Relaxed structures: Zr8C4O

One point defect at a time was put into Zr8C4O: C vacancy (site 3 of 3); Zr vacancy (site 1 of 4). The perfect cell has 26 atoms. Its lattice was held, and the atoms relaxed.

A neutral C vacancy (site 3 of 3) in Zr8C4O (P-4m2), 26-atom cell, relaxed in r2SCAN:
25
Lattice="-4.6344 -4.6344 0 4.6344 -4.6344 0 0 4.6344 9.5867" pbc="T T T"
Zr 0 -6.952 0.009
C 0 -4.649 0.029
O -2.293 -2.317 0.024
O 2.293 -2.317 0.024
C 0 0.014 0.029
Zr 0 -2.317 0.128
Zr 0 -4.594 2.323
C 0 -2.317 2.348
Zr 0 -0.04 2.323
Zr -2.28 -2.317 2.479
Zr 2.28 -2.317 2.479
Zr 0 -6.952 4.738
Zr 0 -2.317 4.677
C -2.343 -2.317 4.766
C 2.343 -2.317 4.766
Zr -2.317 0 4.912
Zr 2.317 0 4.912
Zr -2.378 -2.317 7.095
Zr 2.378 -2.317 7.095
C -2.317 0 7.232
C 2.317 0 7.232
Zr 0 -4.568 7.274
Zr 0 -0.067 7.274
Zr -2.317 0 9.465
Zr 2.317 0 9.465

A neutral C vacancy (site 3 of 3) in Zr8C4O (P-4m2), 26-atom cell, relaxed in PBEsol:
25
Lattice="-4.6 -4.6 0 4.6 -4.6 0 0 4.6 9.4532" pbc="T T T"
Zr 0 -6.9 0.003
C 0 -4.611 0.029
O -2.282 -2.3 0.025
O 2.282 -2.3 0.025
C 0 0.011 0.029
Zr 0 -2.3 0.118
Zr 0 -4.568 2.295
C 0 -2.3 2.332
Zr 0 -0.032 2.295
Zr -2.26 -2.3 2.425
Zr 2.26 -2.3 2.425
Zr 0 -2.3 4.624
Zr 0 -6.9 4.682
C -2.324 -2.3 4.696
C 2.324 -2.3 4.696
Zr -2.3 0 4.836
Zr 2.3 0 4.836
Zr -2.355 -2.3 7.015
Zr 2.355 -2.3 7.015
C -2.3 0 7.116
C 2.3 0 7.116
Zr 0 -4.541 7.172
Zr 0 -0.059 7.172
Zr -2.3 0 9.342
Zr 2.3 0 9.342

A neutral Zr vacancy (site 1 of 4) in Zr8C4O (P-4m2), 26-atom cell, relaxed in r2SCAN:
25
Lattice="-4.6344 -4.6344 0 4.6344 -4.6344 0 0 4.6344 9.5867" pbc="T T T"
C 0 -4.634 0.024
O -2.317 -2.317 0.07
O 2.317 -2.317 0.07
Zr 0 -6.999 0.206
Zr 0 -2.27 0.206
Zr 0 -4.634 2.315
C 0 -6.896 2.399
C 0 -2.373 2.399
Zr -2.317 -2.317 2.479
Zr 2.317 -2.317 2.479
Zr 0 -6.898 4.658
Zr 0 -2.371 4.658
C -2.317 -2.317 4.734
C 2.317 -2.317 4.734
Zr -2.246 0 4.934
Zr 2.246 0 4.934
Zr -2.317 -2.317 7.063
Zr 2.317 -2.317 7.063
Zr 0 -4.634 7.2
C -2.304 0 7.242
C 2.304 0 7.242
Zr 0 0 7.288
C 0 -4.634 9.421
Zr -2.333 0 9.45
Zr 2.333 0 9.45

A neutral Zr vacancy (site 1 of 4) in Zr8C4O (P-4m2), 26-atom cell, relaxed in PBEsol:
25
Lattice="-4.6 -4.6 0 4.6 -4.6 0 0 4.6 9.4532" pbc="T T T"
C 0 -4.6 0.024
O -2.3 -2.3 0.049
O 2.3 -2.3 0.049
Zr 0 -6.94 0.187
Zr 0 -2.26 0.187
Zr 0 -4.6 2.302
C 0 -6.855 2.369
Zr -2.3 -2.3 2.428
C 0 -2.345 2.369
Zr 2.3 -2.3 2.428
Zr 0 -6.865 4.597
Zr 0 -2.335 4.597
C -2.3 -2.3 4.683
C 2.3 -2.3 4.683
Zr -2.236 0 4.85
Zr 2.236 0 4.85
Zr -2.3 -2.3 6.994
Zr 2.3 -2.3 6.994
Zr 0 -4.6 7.1
C -2.291 0 7.129
C 2.291 0 7.129
Zr 0 0 7.187
C 0 -4.6 9.295
Zr -2.317 0 9.334
Zr 2.317 0 9.334
